Relaxed structures: Pm-3m LuPd(111) on R-3 MgPSe3(0001)

7 cells of LuPd(111) on 4 of MgPSe3(0001), with [3-1-2] along [1-210]; the film is strained by +0.6% and +0.6% in the plane and −0.4% along its normal. The learned potential PET-MAD placed the film on the substrate, for up to three pairs of terminations. DFT then relaxed up to 6 Å on each side of the interface, with the rest of the substrate held and the rest of the film rigid, and the same atoms of each slab alone.

The interface (42 Lu, 24 Mg, 24 P, 42 Pd and 72 Se atoms), relaxed in r2SCAN+rVV10:
204
Lattice="12.7836 0 0 -6.3918 11.0709 0 0 0 43.2" pbc="T T F"
Se 4.251 0.018 6.809
Se 10.643 0.018 6.809
Se 1.085 1.837 6.808
Se 7.476 1.837 6.808
Se 4.244 3.675 6.809
Se 10.636 3.675 6.809
Se 1.055 5.553 6.809
Se 7.447 5.553 6.809
Se -2.111 7.373 6.808
Se 4.281 7.373 6.808
Se 1.048 9.21 6.809
Se 7.44 9.21 6.809
P 3.195 1.844 7.411
P 9.586 1.844 7.411
P -0.001 7.38 7.411
P 6.39 7.38 7.411
Mg 6.388 0.001 8.533
Mg 12.78 0.001 8.533
Mg -0.004 3.691 8.515
Mg 6.388 3.691 8.515
Mg 3.192 5.537 8.533
Mg 9.584 5.537 8.533
Mg -3.199 9.227 8.515
Mg 3.192 9.227 8.515
P 3.195 1.847 9.624
P 9.587 1.847 9.624
P -0.001 7.382 9.624
P 6.391 7.382 9.624
Se 2.148 0.017 10.23
Se 8.54 0.017 10.23
Se 5.304 1.856 10.233
Se 11.695 1.856 10.233
Se 2.131 3.669 10.229
Se 8.523 3.669 10.229
Se -1.048 5.552 10.23
Se 5.344 5.552 10.23
Se 2.108 7.391 10.233
Se 8.499 7.391 10.233
Se -1.064 9.204 10.229
Se 5.327 9.204 10.229
Se 1.035 1.837 13.517
Se 7.427 1.837 13.517
Se -2.122 3.72 13.517
Se 4.269 3.72 13.517
Se 1.087 5.513 13.517
Se 7.479 5.513 13.517
Se -2.161 7.373 13.517
Se 4.231 7.373 13.517
Se -5.318 9.256 13.517
Se 1.073 9.256 13.517
Se -2.109 11.049 13.517
Se 4.283 11.049 13.517
P 0 0 14.121
P 6.392 0 14.121
P -3.196 5.535 14.121
P 3.196 5.535 14.121
Mg 3.196 1.845 15.204
Mg 9.588 1.845 15.204
Mg 0 7.381 15.204
Mg 6.392 7.381 15.204
Mg 0 3.69 15.254
Mg 6.392 3.69 15.254
Mg -3.196 9.226 15.254
Mg 3.196 9.226 15.254
P 0 0 16.336
P 6.392 0 16.336
P -3.196 5.535 16.336
P 3.196 5.535 16.336
Se 2.109 0.022 16.94
Se 8.501 0.022 16.94
Se 5.318 1.815 16.94
Se 11.71 1.815 16.94
Se 2.161 3.698 16.94
Se 8.553 3.698 16.94
Se -1.087 5.558 16.94
Se 5.305 5.558 16.94
Se 2.122 7.351 16.94
Se 8.514 7.351 16.94
Se -1.035 9.234 16.94
Se 5.357 9.234 16.94
Se 7.343 9.123 19.812
Se 0.83 1.999 19.982
Se 4.197 3.795 20.139
Se -2.202 10.802 20.18
Se 10.381 3.668 20.305
Se 0.583 5.598 20.343
Se 3.844 10.898 20.274
Se 7.096 1.878 20.551
Se 0.942 9.06 20.585
Se 4.021 7.323 20.683
P -0.291 3.661 20.986
Se -2.636 7.271 20.966
P -3.606 9.311 21.04
Se 7.364 5.323 21.116
Mg 12.625 0.026 21.382
Mg 2.986 1.746 21.441
P 5.965 3.602 21.398
P 3.027 9.179 21.416
Mg 6.363 7.582 21.702
Mg 9.349 1.772 21.939
Mg 2.563 5.684 21.988
Mg -0.154 10.907 22.011
Mg -0.348 7.443 22.204
Mg 9.642 5.054 22.637
P -4.211 10.471 22.777
P -0.5 3.786 23.175
Se 11.592 1.604 23.345
Se 3.018 3.632 23.341
P 3.381 9.323 23.523
Se 6.609 9.434 23.487
P 5.307 3.413 23.689
Se 5.015 1.196 23.792
Se 8.374 0.008 23.856
Se 8.353 3.256 24.012
Se -1.272 9.136 24.144
Se 1.054 6.456 24.196
Se 8.86 6.707 25.014
Se 4.791 6.427 25.225
Lu -3.894 9.465 25.231
Se 1.69 1.079 25.523
Lu 1.327 3.845 25.502
Lu 10.007 1.711 25.699
Se -1.459 4.17 25.699
Lu 6.865 4.745 25.76
Lu 2.691 8.053 25.847
Lu -1.186 6.915 25.901
Lu -0.248 11.043 26.011
Pd 5.138 2.731 27.236
Pd 5.909 7.678 27.244
Pd -0.076 1.462 27.284
Pd 2.253 10.69 27.291
Pd 9.312 4.393 27.41
Pd 1.268 6.101 27.437
Pd -2.171 9.301 27.424
Lu 4.058 5.451 27.837
Lu 3.02 0.862 27.884
Lu 8.61 7.134 27.911
Lu 5.01 10.197 27.902
Lu 7.658 2.294 28.171
Lu -0.645 4.011 28.274
Lu 0.425 8.689 28.314
Pd 6.802 5.024 28.82
Pd 10.404 1.733 28.921
Pd 2.162 3.47 28.908
Pd 3.19 8.128 28.914
Pd -5.106 9.689 28.938
Pd 5.777 0.255 29.013
Pd -1.509 6.668 29.003
Lu 0.333 1.284 30.007
Lu 4.885 2.907 29.966
Lu 5.849 7.598 29.966
Lu 2.25 10.789 30.032
Lu 9.409 4.479 30.079
Lu 1.342 6.032 30.086
Lu -2.461 9.274 30.055
Pd 3.061 0.836 30.812
Pd 4.054 5.529 30.801
Pd 4.935 10.226 30.838
Pd 8.578 7.112 30.882
Pd 7.65 2.33 30.952
Pd -0.582 3.96 31.018
Pd 0.307 8.704 31.028
Lu 5.81 0.257 31.919
Lu 10.376 1.838 31.919
Lu 2.158 3.42 31.919
Lu 6.724 5.002 31.919
Lu -1.494 6.583 31.919
Lu 3.071 8.165 31.919
Lu -5.147 9.746 31.919
Pd 0.333 1.306 32.979
Pd 4.898 2.888 32.979
Pd 9.464 4.469 32.979
Pd 1.246 6.051 32.979
Pd 5.811 7.632 32.979
Pd -2.407 9.214 32.979
Pd 2.159 10.796 32.979
Lu 3.07 0.777 33.812
Lu 7.635 2.359 33.812
Lu -0.583 3.94 33.812
Lu 3.983 5.522 33.812
Lu 8.548 7.103 33.812
Lu 0.33 8.685 33.812
Lu 4.896 10.267 33.812
Pd 5.809 0.249 34.798
Pd 10.375 1.83 34.798
Pd 2.157 3.412 34.798
Pd 6.722 4.994 34.798
Pd -1.496 6.575 34.798
Pd 3.07 8.157 34.798
Pd -5.148 9.738 34.798
Lu 0.334 1.302 35.895
Lu 4.899 2.883 35.895
Lu 9.465 4.465 35.895
Lu 1.247 6.046 35.895
Lu 5.813 7.628 35.895
Lu -2.405 9.21 35.895
Lu 2.16 10.791 35.895
Pd 3.072 0.771 36.441
Pd 7.638 2.353 36.441
Pd -0.58 3.934 36.441
Pd 3.985 5.516 36.441
Pd 8.551 7.098 36.441
Pd 0.333 8.679 36.441
Pd 4.898 10.261 36.441

The strained slab of Pm-3m LuPd(111) alone (42 Lu and 42 Pd atoms), relaxed in r2SCAN+rVV10:
84
Lattice="12.7836 0 0 -6.3918 11.0709 0 0 0 24" pbc="T T F"
Lu 5.779 0.262 6.871
Lu 10.345 1.843 6.871
Lu 2.127 3.425 6.871
Lu 6.692 5.006 6.871
Lu -1.526 6.588 6.871
Lu 3.04 8.169 6.871
Lu -5.178 9.751 6.871
Pd 0.301 1.315 7.856
Pd 4.867 2.897 7.856
Pd 9.432 4.478 7.856
Pd 1.214 6.06 7.856
Pd 5.78 7.641 7.856
Pd -2.438 9.223 7.856
Pd 2.128 10.805 7.856
Lu 3.044 0.787 8.767
Lu 7.61 2.369 8.767
Lu -0.608 3.95 8.767
Lu 3.958 5.532 8.767
Lu 8.523 7.113 8.767
Lu 0.305 8.695 8.767
Lu 4.871 10.277 8.767
Pd 5.791 0.264 9.623
Pd 10.357 1.845 9.623
Pd 2.139 3.427 9.623
Pd 6.704 5.008 9.623
Pd -1.514 6.59 9.623
Pd 3.052 8.171 9.623
Pd -5.166 9.753 9.623
Lu 0.315 1.318 10.697
Lu 4.881 2.9 10.697
Lu 9.446 4.481 10.697
Lu 1.228 6.063 10.697
Lu 5.794 7.645 10.697
Lu -2.424 9.226 10.697
Lu 2.141 10.808 10.697
Pd 3.056 0.796 11.612
Pd 7.622 2.377 11.612
Pd -0.596 3.959 11.612
Pd 3.97 5.541 11.612
Pd 8.535 7.122 11.612
Pd 0.317 8.704 11.612
Pd 4.883 10.285 11.612
Lu 5.798 0.271 12.627
Lu 10.364 1.852 12.627
Lu 2.146 3.434 12.627
Lu 6.712 5.015 12.627
Lu -1.506 6.597 12.627
Lu 3.059 8.178 12.627
Lu -5.159 9.76 12.627
Pd 0.321 1.32 13.687
Pd 4.886 2.901 13.687
Pd 9.452 4.483 13.687
Pd 1.234 6.065 13.687
Pd 5.799 7.646 13.687
Pd -2.419 9.228 13.687
Pd 2.147 10.809 13.687
Lu 3.058 0.791 14.521
Lu 7.623 2.373 14.521
Lu -0.595 3.954 14.521
Lu 3.971 5.536 14.521
Lu 8.536 7.117 14.521
Lu 0.318 8.699 14.521
Lu 4.884 10.28 14.521
Pd 5.797 0.263 15.506
Pd 10.363 1.844 15.506
Pd 2.144 3.426 15.506
Pd 6.71 5.007 15.506
Pd -1.508 6.589 15.506
Pd 3.058 8.17 15.506
Pd -5.16 9.752 15.506
Lu 0.322 1.315 16.603
Lu 4.887 2.897 16.603
Lu 9.453 4.479 16.603
Lu 1.235 6.06 16.603
Lu 5.8 7.642 16.603
Lu -2.418 9.223 16.603
Lu 2.148 10.805 16.603
Pd 3.06 0.785 17.149
Pd 7.626 2.367 17.149
Pd -0.592 3.948 17.149
Pd 3.973 5.53 17.149
Pd 8.539 7.111 17.149
Pd 0.321 8.693 17.149
Pd 4.886 10.274 17.149

The interface (42 Lu, 24 Mg, 24 P, 42 Pd and 72 Se atoms), relaxed in r2SCAN+rVV10:
204
Lattice="12.7836 0 0 -6.3918 11.0709 0 0 0 43.2" pbc="T T F"
Se 4.251 0.018 6.988
Se 10.643 0.018 6.988
Se 1.085 1.837 6.988
Se 7.476 1.837 6.988
Se 4.244 3.675 6.988
Se 10.636 3.675 6.988
Se 1.055 5.553 6.988
Se 7.447 5.553 6.988
Se -2.111 7.373 6.988
Se 4.281 7.373 6.988
Se 1.048 9.21 6.988
Se 7.44 9.21 6.988
P 3.195 1.844 7.59
P 9.586 1.844 7.59
P -0.001 7.38 7.59
P 6.39 7.38 7.59
Mg 6.388 0.001 8.712
Mg 12.78 0.001 8.712
Mg -0.004 3.691 8.695
Mg 6.388 3.691 8.695
Mg 3.192 5.537 8.712
Mg 9.584 5.537 8.712
Mg -3.199 9.227 8.695
Mg 3.192 9.227 8.695
P 3.195 1.847 9.804
P 9.587 1.847 9.804
P -0.001 7.382 9.804
P 6.391 7.382 9.804
Se 2.148 0.017 10.409
Se 8.54 0.017 10.409
Se 5.304 1.856 10.412
Se 11.695 1.856 10.412
Se 2.131 3.669 10.409
Se 8.523 3.669 10.409
Se -1.048 5.552 10.409
Se 5.344 5.552 10.409
Se 2.108 7.391 10.412
Se 8.499 7.391 10.412
Se -1.064 9.204 10.409
Se 5.327 9.204 10.409
Se 1.035 1.837 13.696
Se 7.427 1.837 13.696
Se -2.122 3.72 13.696
Se 4.269 3.72 13.696
Se 1.087 5.513 13.696
Se 7.479 5.513 13.696
Se -2.161 7.373 13.696
Se 4.231 7.373 13.696
Se -5.318 9.256 13.696
Se 1.073 9.256 13.696
Se -2.109 11.049 13.696
Se 4.283 11.049 13.696
P 0 0 14.3
P 6.392 0 14.3
P -3.196 5.535 14.3
P 3.196 5.535 14.3
Mg 3.196 1.845 15.383
Mg 9.588 1.845 15.383
Mg 0 3.69 15.433
Mg 6.392 3.69 15.433
Mg 0 7.381 15.383
Mg 6.392 7.381 15.383
Mg -3.196 9.226 15.433
Mg 3.196 9.226 15.433
P 0 0 16.516
P 6.392 0 16.516
P -3.196 5.535 16.516
P 3.196 5.535 16.516
Se 2.109 0.022 17.12
Se 8.501 0.022 17.12
Se 5.318 1.815 17.12
Se 11.71 1.815 17.12
Se 2.161 3.698 17.12
Se 8.553 3.698 17.12
Se -1.087 5.558 17.12
Se 5.305 5.558 17.12
Se 2.122 7.351 17.12
Se 8.514 7.351 17.12
Se -1.035 9.234 17.12
Se 5.357 9.234 17.12
Se 7.191 5.604 20.067
Se 7.503 1.959 20.24
Se 4.208 3.638 20.217
Se -2.068 7.673 20.221
Se 0.941 5.446 20.438
Se 1.198 9.263 20.363
Se 4.351 7.648 20.543
Se 4.023 0.049 20.552
Se 10.693 0.071 20.584
Se -5.326 9.283 20.567
Se 1.022 1.876 20.713
Se 10.743 3.531 20.719
P 6.309 3.721 20.835
Mg -3.259 5.664 21.197
P -3.271 9.232 21.319
P 3.219 9.402 21.303
P 0.062 3.679 21.48
Mg 6.272 0.064 21.722
Mg 3.261 5.688 21.721
Mg 0.011 7.463 21.872
Mg 6.543 7.333 22.124
Mg 9.443 1.799 22.224
Mg 3.258 2.026 22.197
Mg -6.305 11.056 22.531
P 6.734 3.749 22.983
Se 8.823 6.595 23.431
P 3.158 9.563 23.596
Se 7.923 0.115 23.652
Se 5.489 2.019 23.748
Se 2.595 4.201 23.66
Se 5.484 5.49 23.741
P -3.374 8.8 23.682
P 0.358 3.804 23.795
Se 2.037 7.609 23.755
Se -1.117 9.033 23.76
Se -0.66 5.796 23.903
Se 11.225 1.359 24.046
Se 2.173 0.671 24.098
Se 6.128 8.938 24.094
Se 8.848 3.599 25.286
Pd 9.948 0.069 25.827
Pd -4.738 8.756 25.787
Pd 1.748 2.505 25.862
Pd 6.272 3.892 25.886
Pd 3.226 7.112 25.942
Pd -0.648 10.399 25.868
Pd -1.923 5.345 26.03
Lu 0.171 7.534 26.194
Lu 7.54 1.338 26.335
Lu -0.891 2.725 26.262
Lu 3.671 4.471 26.347
Lu 8.187 6.118 26.289
Lu 5.029 9.064 26.512
Lu -3.277 10.914 26.472
Pd -2.506 8.115 27.533
Pd 4.84 1.881 27.595
Pd 1.019 4.902 27.571
Pd 5.583 6.439 27.634
Pd 1.995 9.617 27.552
Pd 0.297 0.26 27.717
Pd 9.523 3.426 27.779
Lu 10.26 0.685 28.489
Lu 2.011 2.376 28.529
Lu 6.625 3.923 28.538
Lu 7.633 8.68 28.526
Lu -0.625 10.25 28.516
Lu -1.615 5.541 28.598
Lu 2.898 7.075 28.555
Pd 0.206 7.638 29.196
Pd 7.604 1.349 29.391
Pd -0.738 2.844 29.379
Pd 3.873 4.4 29.417
Pd 8.363 6.041 29.386
Pd -3.37 10.811 29.423
Pd 4.831 9.149 29.471
Lu 0.24 0.236 30.443
Lu 4.81 1.806 30.416
Lu 1.143 4.99 30.432
Lu 5.721 6.562 30.429
Lu -2.462 8.15 30.423
Lu 2.045 9.706 30.421
Lu 9.388 3.378 30.507
Pd 10.295 0.756 31.418
Pd 2.077 2.338 31.418
Pd 6.643 3.92 31.418
Pd -1.575 5.501 31.418
Pd 2.99 7.083 31.418
Pd 7.556 8.664 31.418
Pd -0.662 10.246 31.418
Lu 7.553 1.282 32.364
Lu -0.665 2.864 32.364
Lu 3.9 4.445 32.364
Lu 8.466 6.027 32.364
Lu 0.248 7.609 32.364
Lu 4.813 9.19 32.364
Lu -3.405 10.772 32.364
Pd 0.243 0.224 33.477
Pd 4.809 1.805 33.477
Pd 9.374 3.387 33.477
Pd 1.156 4.968 33.477
Pd 5.722 6.55 33.477
Pd -2.496 8.131 33.477
Pd 2.069 9.713 33.477
Lu 10.284 0.75 34.305
Lu 2.066 2.331 34.305
Lu 6.632 3.913 34.305
Lu -1.586 5.495 34.305
Lu 2.979 7.076 34.305
Lu 7.545 8.658 34.305
Lu -0.673 10.239 34.305
Pd 7.544 1.278 35.237
Pd -0.674 2.86 35.237
Pd 3.891 4.441 35.237
Pd 8.457 6.023 35.237
Pd 0.239 7.605 35.237
Pd 4.804 9.186 35.237
Pd -3.414 10.768 35.237
Lu 0.234 0.222 36.246
Lu 4.8 1.803 36.246
Lu 9.365 3.385 36.246
Lu 1.147 4.966 36.246
Lu 5.713 6.548 36.246
Lu -2.505 8.129 36.246
Lu 2.06 9.711 36.246

The strained slab of Pm-3m LuPd(111) alone (42 Lu and 42 Pd atoms), relaxed in r2SCAN+rVV10:
84
Lattice="12.7836 0 0 -6.3918 11.0709 0 0 0 24" pbc="T T F"
Pd 10.28 0.815 6.868
Pd 2.064 2.398 6.868
Pd 6.629 3.98 6.868
Pd -1.586 5.56 6.868
Pd 2.978 7.144 6.868
Pd 7.545 8.722 6.868
Pd -0.676 10.305 6.868
Lu 7.538 1.349 7.396
Lu -0.679 2.929 7.395
Lu 3.886 4.513 7.395
Lu 8.454 6.092 7.395
Lu 0.235 7.675 7.395
Lu 4.802 9.257 7.396
Lu -3.419 10.838 7.395
Pd 0.234 0.294 8.475
Pd 4.799 1.876 8.474
Pd 9.365 3.456 8.475
Pd 1.148 5.039 8.474
Pd 5.714 6.621 8.474
Pd -2.505 8.201 8.473
Pd 2.061 9.784 8.473
Lu 10.275 0.822 9.456
Lu 2.057 2.405 9.456
Lu 6.622 3.986 9.456
Lu -1.595 5.567 9.456
Lu 2.971 7.15 9.456
Lu 7.537 8.73 9.456
Lu -0.682 10.312 9.456
Pd 7.532 1.348 10.294
Pd -0.686 2.93 10.294
Pd 3.879 4.512 10.293
Pd 8.446 6.092 10.293
Pd 0.228 7.675 10.293
Pd 4.794 9.256 10.294
Pd -3.425 10.838 10.293
Lu 0.23 0.292 11.336
Lu 4.795 1.874 11.336
Lu 9.361 3.456 11.336
Lu 1.143 5.037 11.336
Lu 5.709 6.619 11.336
Lu -2.509 8.2 11.336
Lu 2.056 9.782 11.336
Pd 10.273 0.817 12.33
Pd 2.055 2.398 12.33
Pd 6.621 3.98 12.33
Pd -1.597 5.561 12.33
Pd 2.968 7.143 12.33
Pd 7.534 8.725 12.33
Pd -0.684 10.306 12.33
Lu 7.531 1.343 13.276
Lu -0.687 2.924 13.276
Lu 3.878 4.506 13.276
Lu 8.444 6.087 13.276
Lu 0.226 7.669 13.276
Lu 4.791 9.25 13.276
Lu -3.427 10.832 13.276
Pd 0.221 0.284 14.389
Pd 4.787 1.865 14.389
Pd 9.352 3.447 14.389
Pd 1.134 5.029 14.389
Pd 5.7 6.61 14.389
Pd -2.518 8.192 14.389
Pd 2.047 9.773 14.389
Lu 10.262 0.81 15.218
Lu 2.044 2.392 15.218
Lu 6.61 3.973 15.218
Lu -1.608 5.555 15.218
Lu 2.957 7.136 15.218
Lu 7.523 8.718 15.218
Lu -0.695 10.3 15.218
Pd 7.522 1.339 16.15
Pd -0.696 2.92 16.15
Pd 3.869 4.502 16.15
Pd 8.435 6.083 16.15
Pd 0.217 7.665 16.15
Pd 4.782 9.246 16.15
Pd -3.436 10.828 16.15
Lu 0.212 0.282 17.159
Lu 4.778 1.863 17.159
Lu 9.343 3.445 17.159
Lu 1.125 5.027 17.159
Lu 5.691 6.608 17.159
Lu -2.527 8.19 17.159
Lu 2.038 9.771 17.159
